Relaxed point defects in SiB3 (Imma)

Each is one defect in a periodic cell, named by the atoms that it adds and removes. Nearby atoms may have rearranged, and its site needn't be the most stable one. Unless it was free, the lattice is the bulk crystal's, which may come from another functional.

Mn in place of one Si atom (B96MnSi31, charge -3, atomic moments summing to 3.4 μB), loosely relaxed in r2SCAN:
128
Lattice="8.3634 0 6.2053 -8.3634 0 6.2053 0 -12.5546 0" pbc="T T T"
Si 0.004 -10.613 0.025
Si -0.03 -8.216 0.025
B -0.005 -11.628 1.73
B -0.002 -7.207 1.733
B -0.005 -5.396 1.689
B -0.017 -0.883 1.685
B -1.477 -12.536 2.148
B 1.449 -12.547 2.144
B -1.468 -6.293 2.149
B 1.457 -6.293 2.151
Si -1.953 -3.14 2.707
Si 1.939 -3.14 2.703
B -0.929 -11.157 3.135
B 0.92 -11.163 3.148
Si -4.154 -10.611 3.087
Si 4.085 -10.607 3.093
Si 4.106 -8.238 3.096
B -0.931 -7.67 3.136
B -0.933 -4.852 3.088
B 0.926 -4.856 3.087
Si -4.155 -4.334 3.116
Si 4.162 -1.943 3.117
B -0.948 -1.421 3.087
B 0.912 -1.431 3.081
Mn 2.019 -9.417 3.151
B 0.913 -7.677 3.157
Si -1.92 -9.415 3.524
B -1.471 -6.238 4.07
B 1.456 -6.244 4.07
B -1.474 -0.036 4.069
B 1.452 -0.041 4.064
B -0.008 -11.71 4.529
B -0.012 -7.122 4.534
B -0.007 -5.321 4.496
B -0.012 -0.957 4.493
B -4.181 -11.694 4.786
B 4.195 -11.698 4.768
B -4.181 -7.142 4.788
B 4.199 -7.135 4.771
B -4.179 -5.335 4.821
B 4.192 -5.337 4.82
B -4.183 -0.945 4.818
B 4.185 -0.942 4.82
B -5.639 -6.25 5.249
B 5.655 -6.251 5.247
B -2.718 -6.25 5.248
B 2.724 -6.245 5.243
B -5.643 -0.028 5.244
B -2.721 -0.033 5.247
B 2.717 -0.031 5.24
B 5.648 -0.029 5.247
Si 2.257 -9.41 5.57
Si 6.119 -9.417 5.742
Si -6.119 -9.417 5.828
Si -2.233 -9.421 5.813
B 3.241 -11.132 6.15
B -5.107 -11.147 6.189
B -3.253 -11.149 6.19
B 5.111 -11.141 6.171
Si 0.045 -10.607 6.213
Si 0.018 -8.226 6.215
B -5.108 -7.683 6.196
B -3.252 -7.693 6.19
B 3.246 -7.692 6.156
B 5.115 -7.694 6.174
B -5.103 -4.859 6.232
B -3.244 -4.866 6.227
B 3.261 -4.86 6.229
B 5.12 -4.866 6.228
Si -8.347 -4.333 6.192
Si 0.015 -4.331 6.199
Si -0.019 -1.943 6.197
Si 8.333 -1.943 6.19
B -5.115 -1.416 6.224
B -3.254 -1.423 6.226
B 3.248 -1.409 6.227
B 5.108 -1.418 6.231
Si -6.122 -3.141 6.605
Si -2.241 -3.141 6.611
Si 2.244 -3.137 6.609
Si 6.117 -3.138 6.606
B -5.65 -12.539 7.167
B -2.716 -12.537 7.164
B 2.715 -12.522 7.16
B 5.638 -12.528 7.166
B -5.641 -6.296 7.175
B -2.707 -6.301 7.164
B 2.725 -6.305 7.163
B 5.647 -6.304 7.166
B -4.172 -11.626 7.604
B 4.173 -11.602 7.578
B -4.164 -7.212 7.608
B 4.18 -7.229 7.582
B -4.17 -5.413 7.628
B 4.186 -5.416 7.626
B -4.183 -0.869 7.624
B 4.175 -0.861 7.624
B 0.006 -11.609 7.925
B 0.016 -7.221 7.926
B 0.012 -5.413 7.892
B -0.001 -0.861 7.891
B -1.461 -12.521 8.349
B 1.466 -12.53 8.347
B -1.45 -6.308 8.349
B 1.476 -6.301 8.35
Si -1.934 -3.139 8.907
Si 1.942 -3.136 8.909
B -0.919 -11.116 9.334
B 0.937 -11.146 9.334
Si 4.181 -8.224 9.294
B -0.91 -7.706 9.335
B 0.94 -7.689 9.338
B -0.919 -4.863 9.286
B 0.943 -4.865 9.29
Si -4.15 -4.337 9.324
Si 4.161 -1.94 9.318
B -0.932 -1.405 9.288
B 0.929 -1.417 9.286
Si -1.972 -9.408 9.649
Si 1.944 -9.418 9.719
B -1.454 -6.259 10.267
B 1.475 -6.249 10.274
B -1.462 -0.014 10.267
B 1.468 -0.028 10.269
B 0.008 -11.688 10.731
B 0.012 -7.14 10.733
B 0.009 -5.339 10.696
B 0.001 -0.935 10.695
